Relaxed structures: amorphous W61Ni39

A learned potential made each cell by melting and quenching, and DFT then relaxed it at 0 K.

A cell of the glass, with its volume free (39 Ni and 61 W atoms), relaxed in r2SCAN:
100
Lattice="11.1912 0 0 0 11.1912 0 0 0 11.1912" pbc="T T T"
Ni 1.655 8.732 0.055
Ni 6.926 5.374 0.376
W 4.535 1.822 0.506
Ni 4.934 6.794 0.523
Ni 7.298 1.28 0.648
W 0.114 1.993 0.744
Ni 2.49 6.217 0.768
Ni 5.716 10.6 0.828
W 4.619 4.534 1.192
W 0.103 6.969 1.349
W 3.874 8.888 1.346
W 2.471 0.094 1.549
Ni 9.093 8.604 1.478
W 6.547 8.287 1.609
Ni 6.656 3.33 1.667
W 2.332 3.391 1.663
W 10.933 10.455 1.73
W 10.691 4.25 1.99
W 8.658 6.257 1.955
Ni 9.38 1.689 2.298
Ni 1.581 8.654 2.391
W 8.025 10.643 2.371
W 6.119 5.826 2.854
W 4.331 2.329 3.106
W 5.157 10.951 3.114
W 0.772 1.425 3.162
Ni 7.069 1.62 3.166
Ni 1.522 5.334 3.208
W 3.614 6.912 3.151
W 8.416 3.899 3.274
Ni 7.968 8.167 3.702
Ni 3.975 4.572 3.831
Ni 10.302 6.213 3.752
W 10.171 8.954 3.811
Ni 3.25 9.436 3.936
W 5.55 8.52 4.036
Ni 1.05 10.277 4.016
Ni 2.958 0.561 4.105
Ni 10.405 2.898 4.277
W 9.857 0.315 4.484
Ni 7.945 6.058 4.563
W 1.159 7.575 4.588
W 2.028 3.138 4.698
Ni 5.665 1.484 5.026
W 7.399 10.678 4.983
W 6.462 3.931 5.069
Ni 8.199 2.115 5.281
W 0.278 4.915 5.524
Ni 2.628 5.672 5.476
W 5.225 6.198 5.502
Ni 0.944 0.818 5.668
Ni 9.076 4.361 5.74
Ni 5.051 10.323 5.781
Ni 7.124 8.181 5.992
W 9.72 7.037 6.056
W 3.426 8.07 6.145
Ni 2.512 10.258 6.102
W 3.493 1.269 6.316
W 4.098 3.728 6.29
W 0.263 9.417 6.331
Ni 9.072 9.465 6.375
W 10.7 2.48 6.7
Ni 8.872 0.689 7.011
W 7.408 5.813 7.035
Ni 1.167 6.796 7.056
W 6.293 1.495 7.305
Ni 5.463 7.844 7.69
W 8.286 3.204 7.785
W 1.716 3.977 7.768
W 7.074 10.165 7.804
W 3.592 6.024 7.878
Ni 5.749 4.185 7.979
W 1.632 0.629 8.128
W 10.303 5.15 8.062
W 4.25 10.209 8.08
Ni 10.587 7.863 8.252
W 8.14 7.848 8.488
W 1.63 9.137 8.561
W 4.108 2.049 8.737
W 9.892 10.413 8.664
W 10.72 2.157 9.241
Ni 8.156 1.3 9.333
Ni 7.882 5.099 9.338
Ni 5.764 6.199 9.461
W 1.204 6.634 9.602
W 5.958 0.467 9.812
W 3.563 7.718 9.881
W 3.562 4.558 10.052
W 5.818 8.806 10.057
W 6.322 3.305 10.206
W 2.168 2.12 10.342
W 3.442 10.702 10.413
W 0.685 10.967 10.454
W 9.748 5.897 10.627
W 10.396 8.646 10.607
W 0.653 4.356 10.665
W 7.961 10.029 10.654
Ni 7.891 7.431 10.884
Ni 9.508 0.598 11.144
W 8.872 3.286 11.119

A cell of the glass, with its volume free (39 Ni and 61 W atoms), relaxed in r2SCAN:
100
Lattice="11.1824 0 0 0 11.1824 0 0 0 11.1824" pbc="T T T"
Ni 5.917 6.761 0.216
Ni 0.713 1.496 0.282
W 10.178 3.247 0.447
W 0.107 10.213 0.419
Ni 3.092 9.716 0.611
W 3.015 2.545 0.765
Ni 1.906 5.026 0.895
W 8.133 7.428 0.991
W 1.233 7.648 0.988
W 4.361 5.221 1.117
W 7.563 4.556 1.284
W 10.563 5.718 1.548
Ni 10.083 8.534 1.628
W 8.28 10.342 1.64
W 5.151 0.586 1.659
W 7.802 1.925 1.876
W 1.882 0.274 2.041
Ni 10.264 1.176 2.062
W 4.037 7.8 2.181
Ni 6.303 8.78 2.215
W 0.793 3.285 2.397
W 5.386 3.357 2.487
Ni 6.427 6.415 2.598
Ni 9.511 3.585 2.885
Ni 1.897 9.091 2.868
Ni 3.03 4.042 3.042
Ni 4.078 10.098 3.092
Ni 10.899 10.253 3.149
W 1.936 6.285 3.234
W 8.787 5.963 3.437
W 3.5 1.598 3.55
W 10.987 7.724 3.646
Ni 6.468 10.613 3.651
W 8.452 8.68 3.76
W 4.548 5.958 3.935
Ni 6.962 4.313 4.1
W 8.779 0.138 4.169
W 6.08 1.711 4.324
W 11.104 1.476 4.383
W 11.176 4.897 4.505
W 5.64 8.561 4.716
W 1.951 10.915 4.764
Ni 4.549 3.773 4.895
W 8.552 2.556 4.96
Ni 1.844 2.833 5.034
Ni 6.976 6.574 5.012
W 3.046 8.272 5.003
Ni 4.532 10.847 5.332
W 2.536 5.156 5.737
Ni 0.99 7.247 5.716
W 10.852 9.756 5.713
Ni 8.889 4.82 5.828
W 9.459 7.245 5.877
Ni 8.142 9.688 6.02
Ni 4.742 6.555 6.31
Ni 6.238 3.079 6.374
W 6.711 0.436 6.509
W 3.76 2.1 6.464
W 10.867 3.181 6.632
W 9.585 0.637 6.72
W 1.226 0.929 7.014
Ni 6.832 7.941 6.979
Ni 0.272 5.494 7.093
Ni 4.502 8.823 7.059
W 6.859 5.416 7.212
W 1.986 9.493 7.359
W 8.361 2.907 7.632
W 4.406 4.355 7.768
W 3.992 11.165 7.797
W 0.03 7.838 7.923
Ni 1.759 3.857 7.956
W 2.6 6.681 7.976
Ni 8.894 8.92 8.037
W 9.22 5.98 8.176
W 5.953 1.818 8.606
W 6.372 9.938 8.666
Ni 8.342 0.478 8.804
W 5.121 7.095 8.831
W 10.742 10.33 8.849
W 10.872 1.747 9.059
Ni 10.459 4.101 9.054
W 3.141 2.246 9.161
Ni 3.784 9.251 9.375
W 7.569 7.438 9.533
W 6.508 4.864 9.72
Ni 1.465 8.642 9.832
W 1.969 11.143 9.799
W 0.842 5.866 9.924
Ni 3.381 4.732 9.98
W 8.115 2.818 10.214
Ni 1.251 3.46 10.338
Ni 4.393 0.318 10.417
W 10.156 7.752 10.359
Ni 8.516 9.688 10.387
Ni 9.047 5.39 10.613
W 3.321 7.189 10.755
W 6.946 0.434 10.894
Ni 9.509 0.755 10.98
W 5.444 2.758 11.08
W 5.686 9.24 11.061

A cell of the glass, with its volume free (39 Ni and 61 W atoms), relaxed in r2SCAN:
100
Lattice="11.1948 0 0 0 11.1948 0 0 0 11.1948" pbc="T T T"
W 0.501 10.165 0.038
W 9.765 4.956 0.096
Ni 2.153 6.134 0.707
Ni 6.353 6.47 0.673
Ni 5.422 2.334 0.774
Ni 3.242 3.62 0.835
W 8.736 7.189 0.836
W 9.523 0.562 0.852
Ni 0.872 3.994 1.033
W 0.913 1.404 1.154
Ni 2.748 10.389 1.218
W 7.334 4.347 1.313
W 6.847 8.88 1.313
Ni 4.281 5.768 1.542
W 4.064 8.271 1.805
Ni 0.069 6.128 1.889
Ni 10.084 9.261 1.941
W 5.257 10.939 1.853
W 9.866 3.178 1.989
W 1.325 8.268 1.973
W 7.295 1.686 2.208
W 3.28 1.646 2.392
Ni 9.144 5.575 2.722
W 4.997 3.916 2.968
W 2.271 4.881 2.994
W 6.537 6.221 3.147
W 1.119 10.946 3.228
W 9.909 1.045 3.341
Ni 0.87 2.713 3.309
W 7.648 10.529 3.261
W 8.383 7.989 3.678
Ni 5.701 8.796 3.665
W 7.72 3.585 3.837
W 3.671 10.42 3.825
Ni 10.943 7.437 3.866
Ni 11.087 4.997 4.053
W 3.983 6.612 4.124
Ni 2.078 8.505 4.178
W 5.406 1.562 4.308
W 10.085 9.886 4.508
Ni 2.601 1.663 4.654
Ni 9.998 3.122 4.895
W 8.718 5.744 5.097
W 3.494 3.878 5.267
W 8.021 0.959 5.359
W 1.619 6.331 5.436
W 0.314 1.035 5.46
Ni 1.064 3.571 5.591
W 5.891 4.687 5.627
W 6.397 7.405 5.595
Ni 7.883 9.487 5.731
W 5.686 10.475 5.704
W 3.572 8.651 6.322
W 0.914 9.4 6.261
W 2.937 11.16 6.269
W 9.998 7.697 6.394
W 8.104 3.435 6.484
Ni 2.548 2.309 6.949
W 10.734 5.114 6.927
W 4.091 6.22 6.889
W 5.416 1.628 6.966
W 9.599 10.651 7.045
Ni 9.934 1.93 7.107
Ni 2.036 4.778 7.474
W 7.725 6.083 7.535
Ni 5.914 8.396 7.668
Ni 0.659 0.354 7.817
Ni 4.228 3.856 7.928
W 1.361 7.266 8.023
Ni 8.376 8.635 7.974
Ni 4.564 10.352 7.99
Ni 7.858 1.615 8.254
W 0.574 2.849 8.287
W 6.977 10.616 8.293
W 6.53 3.768 8.496
Ni 3.395 1.047 8.623
Ni 10.908 9.232 8.688
W 9.331 3.947 8.819
Ni 3.806 8.073 8.754
Ni 5.556 6.143 8.884
W 2.178 9.969 8.9
W 9.699 6.823 9.112
W 9.838 0.594 9.454
Ni 5.642 1.519 9.545
Ni 2.71 3.215 9.607
W 3.136 5.793 9.6
W 0.698 5.033 9.812
Ni 1.319 1.145 9.923
W 6.883 8.035 9.918
Ni 7.595 5.475 10.117
W 9.137 9.355 10.524
W 4.77 9.936 10.451
W 7.933 2.61 10.696
Ni 10.651 2.641 10.686
W 5.235 4.404 10.718
Ni 4.609 7.328 10.831
Ni 2.539 8.414 10.812
W 0.167 7.537 10.893
W 3.553 1.129 10.997
W 7.096 11.186 11.055

A cell of the glass, with its volume free (39 Ni and 61 W atoms), relaxed in r2SCAN:
100
Lattice="11.1964 0 0 0 11.1964 0 0 0 11.1964" pbc="T T T"
Ni 5.15 5.85 0.182
Ni 1.117 6.814 0.228
W 4.187 10.016 0.17
W 7.144 10.327 0.511
W 5.533 1.385 0.832
Ni 3.311 7.623 0.838
Ni 2.928 5.182 1.135
W 5.708 8.199 1.177
W 7.323 3.344 1.313
W 0.463 4.632 1.423
W 7.322 6.264 1.51
W 1.346 9.268 1.514
W 10.287 7.343 1.62
W 9.996 2.228 1.693
Ni 9.89 10.273 1.721
W 3.002 2.766 1.753
Ni 5.124 4.191 1.941
Ni 0.776 0.646 2.127
W 3.24 0.205 2.156
Ni 8.039 8.701 2.235
W 7.921 0.723 2.408
W 9.245 4.856 2.485
Ni 4.548 6.352 2.609
W 1.9 6.911 2.787
W 5.832 10.368 2.875
W 3.663 8.868 3.179
W 5.347 2.053 3.337
Ni 2.033 4.405 3.38
Ni 6.726 5.008 3.657
Ni 6.217 7.738 3.681
W 10.753 8.686 3.753
W 8.176 2.861 3.882
W 11.12 3.164 4.045
W 8.536 6.981 4.032
W 10.168 0.674 4.091
W 11.158 5.923 4.137
W 2.417 1.788 4.209
W 8.391 9.926 4.325
W 4.254 4.302 4.384
W 1.559 10.448 4.438
Ni 4.207 11.159 4.535
W 6.944 0.793 5.142
W 4.097 6.918 5.063
Ni 1.596 7.979 5.238
Ni 6.04 9.478 5.288
W 8.922 4.967 5.497
Ni 2.019 5.542 5.537
Ni 4.487 1.999 5.759
W 6.366 3.569 5.923
W 3.551 9.354 6.049
Ni 10.722 9.626 6.02
W 6.413 6.113 6.078
W 0.38 0.995 6.304
W 9.179 2.444 6.252
Ni 11.17 4.198 6.311
W 8.396 8.226 6.276
Ni 9.109 0.021 6.454
W 2.197 3.072 6.451
W 10.846 7.016 6.533
Ni 2.826 0.43 6.576
Ni 3.944 4.826 6.878
Ni 5.261 11.068 6.946
W 5.509 8.223 7.418
Ni 6.815 1.697 7.456
W 2.803 7.249 7.685
W 1.316 9.43 7.712
W 7.406 10.127 7.715
Ni 1.432 5.237 7.819
W 7.979 4.105 8.13
W 4.429 2.067 8.179
Ni 10.082 5.364 8.204
Ni 10.575 10.904 8.418
W 10.986 2.798 8.52
W 7.611 6.943 8.493
Ni 9.753 8.405 8.46
W 1.678 0.915 8.703
W 5.475 5.221 8.673
W 8.79 1.463 8.783
W 3.711 10.249 8.758
Ni 0.569 7.12 8.996
W 2.534 3.503 9.093
W 6.016 0.431 9.6
Ni 6.338 9.091 9.745
Ni 6.644 2.903 9.832
W 4.541 7.556 9.774
Ni 8.676 10.298 9.845
Ni 2.799 5.851 9.938
Ni 0.572 4.732 10.075
Ni 2.246 8.629 10.078
Ni 3.486 1.274 10.533
Ni 7.333 5.199 10.483
W 9.842 6.155 10.533
W 10.967 9.032 10.511
W 9.341 3.497 10.563
W 4.474 3.598 10.773
W 10.511 0.531 10.866
W 8.334 8.095 10.945
Ni 1.733 10.972 10.998
Ni 8.042 1.356 11.135
W 1.104 2.415 11.132

A cell of the glass, with its volume free (39 Ni and 61 W atoms), relaxed in r2SCAN:
100
Lattice="11.177 0 0 0 11.177 0 0 0 11.177" pbc="T T T"
W 4.503 10.619 0.046
Ni 6.559 1.023 0.138
W 0.824 0.762 0.185
W 5.748 5.017 0.225
W 4.162 7.245 0.165
W 8.045 3.148 0.318
Ni 10.56 2.721 0.456
W 8.417 5.914 0.744
Ni 3.214 1.564 0.781
W 10.846 9.796 1.035
Ni 6.111 9.13 1.115
W 3.204 4.155 1.286
W 10.851 7.198 1.341
Ni 8.473 8.243 1.455
W 5.42 2.733 1.605
W 7.929 10.6 1.573
Ni 2.615 10.739 1.732
Ni 0.825 4.921 1.851
Ni 1.244 2.526 1.955
W 6.207 6.795 2.098
Ni 7.508 1.709 2.285
W 9.782 4.157 2.349
W 9.86 1.144 2.376
Ni 4.111 8.896 2.458
W 5.192 0.164 2.645
W 2.936 6.596 2.563
Ni 7.278 4.392 2.667
W 1.456 8.879 2.749
Ni 8.967 6.584 3.112
W 0.866 0.259 3.364
W 3.272 2.08 3.363
W 4.825 4.821 3.546
W 9.78 9.233 3.516
W 7.163 8.715 3.648
Ni 2.177 4.306 3.759
W 0.489 6.64 3.886
W 6.148 2.438 4.127
Ni 3.025 10.663 4.141
W 0.239 2.839 4.221
W 7.441 0.027 4.327
Ni 8.726 2.431 4.284
Ni 4.91 7.312 4.267
Ni 7.064 6.144 4.506
W 9.072 4.725 4.921
W 2.777 8.421 4.884
Ni 5.157 9.7 4.869
W 10.094 0.439 5.144
Ni 4.588 0.878 5.089
Ni 2.923 5.957 5.215
W 9.632 7.232 5.477
W 0.418 9.371 5.522
W 4.099 3.466 5.639
Ni 6.778 4 5.677
Ni 0.216 5.041 5.658
W 1.841 1.135 5.839
Ni 8.673 9.55 5.941
Ni 6.64 8.052 6.006
Ni 5.331 5.78 6.108
Ni 1.797 3.604 6.313
Ni 8.121 1.394 6.442
W 10.477 2.693 6.613
Ni 5.809 1.829 6.81
W 4.217 7.857 6.837
W 1.223 6.971 6.86
W 3.796 10.712 6.925
W 6.467 10.496 7.045
W 7.669 6.196 7.204
Ni 8.266 3.601 7.319
Ni 0.145 0.013 7.408
Ni 3.403 5.264 7.431
W 10.121 8.59 7.741
W 10.09 5.363 7.766
W 3.396 2.368 7.98
W 5.682 3.969 8.048
W 1.842 9.283 7.963
Ni 7.464 8.538 8.24
W 8.919 10.966 8.182
Ni 0.976 2.038 8.329
W 1.29 4.803 8.568
W 5.348 6.454 8.781
Ni 5.145 0.515 8.891
W 7.315 1.78 8.962
Ni 2.871 7.147 8.99
W 4.66 9.137 9.137
W 9.927 2.771 9.186
W 2.612 0.292 9.412
Ni 9.007 6.876 9.414
W 7.754 4.718 9.499
W 0.353 7.474 9.581
Ni 0.076 10.245 9.639
Ni 3.681 4.834 9.824
Ni 6.907 10.285 9.907
W 4.702 2.577 10.256
W 9.1 9.139 10.329
W 1.678 3.083 10.501
W 6.853 7.621 10.525
W 10.499 5.004 10.63
W 9.188 0.646 10.769
W 2.195 9.046 10.879
W 1.838 6.033 11.077

A cell of the glass, with its volume free (39 Ni and 61 W atoms), relaxed in r2SCAN:
100
Lattice="11.1686 0 0 0 11.1686 0 0 0 11.1686" pbc="T T T"
Ni 9.766 9.069 0.039
W 0.542 10.62 0.058
W 7.479 7.344 0.397
Ni 8.851 2.713 0.487
W 4.892 10.887 0.488
W 3.726 4.541 0.631
Ni 0.778 8.06 0.673
W 9.116 5.062 0.887
W 0.693 5.484 1.085
W 7.559 9.82 1.162
W 7.035 1.222 1.367
Ni 5.087 8.562 1.444
Ni 1.904 3.128 1.576
W 6.302 3.738 1.606
W 2.991 6.971 1.621
Ni 10.715 3.378 1.89
W 4.088 1.747 2.004
W 9.669 7.429 2.032
W 2.645 9.887 1.968
W 9.705 0.823 2.166
W 5.493 6.187 2.197
W 1.188 0.863 2.547
W 11.016 9.648 2.484
Ni 7.847 5.725 2.884
Ni 7.045 8.031 2.903
W 5.618 10.652 3.031
W 8.449 3.124 3.077
W 4.062 4.168 3.343
Ni 10.346 5.387 3.271
W 1.147 7.392 3.324
Ni 1.547 4.747 3.412
Ni 8.763 9.604 3.497
Ni 6.015 2.091 3.614
Ni 2.364 2.484 3.902
W 4.015 8.681 3.935
Ni 3.36 0.253 3.963
W 10.993 2.593 4.186
Ni 6.418 4.421 4.232
W 8.132 0.706 4.334
Ni 1.598 9.936 4.39
Ni 10.635 11.115 4.488
W 3.242 6.304 4.708
Ni 5.966 6.71 4.758
W 8.742 7.141 4.787
Ni 10.686 8.61 4.853
W 6.541 9.172 5.011
W 9.285 4.356 5.279
W 4.287 2.106 5.447
W 0.337 6.034 5.551
Ni 6.067 0.396 5.666
W 1.534 1.001 5.829
W 7.211 2.736 5.841
W 2.339 4.012 5.85
W 1.859 8.241 6.091
W 8.844 9.984 6.129
Ni 4.611 7.953 6.304
W 9.94 1.406 6.406
W 4.884 4.589 6.372
W 3.651 10.574 6.445
Ni 0.082 3.511 6.603
W 7.45 5.508 6.607
Ni 0.229 10.142 6.68
Ni 7.348 7.919 6.934
Ni 3.124 6.173 7.28
W 9.903 7.903 7.336
Ni 7.8 0.68 7.505
Ni 8.768 3.261 7.619
W 5.958 9.918 7.587
W 5.59 1.806 7.827
W 10.019 5.368 7.809
W 3.014 2.178 7.973
Ni 0.934 6.77 7.955
Ni 1.519 4.474 8.231
W 5.538 6.732 8.282
Ni 6.535 4.109 8.372
W 3.302 8.41 8.391
W 0.478 2.041 8.519
Ni 1.736 10.934 8.488
W 10.111 10.932 8.724
W 4.024 4.542 9.031
Ni 7.962 6.654 8.957
W 4.162 11.071 9.113
W 0.484 8.787 9.207
W 8.226 9.202 9.186
Ni 9.185 1.961 9.403
Ni 8.619 4.467 9.72
W 6.907 0.308 9.835
Ni 10.988 4.291 10.038
W 1.963 6.332 10.105
W 5.724 8.841 10.085
Ni 7.09 2.743 10.221
Ni 2.017 3.444 10.315
W 10.208 6.773 10.279
W 4.781 2.4 10.556
W 6.311 5.203 10.574
Ni 4.357 6.833 10.646
W 2.942 9.143 10.746
Ni 9.088 0.191 11.007
W 2.504 1.042 10.957
W 11.122 1.996 11.133
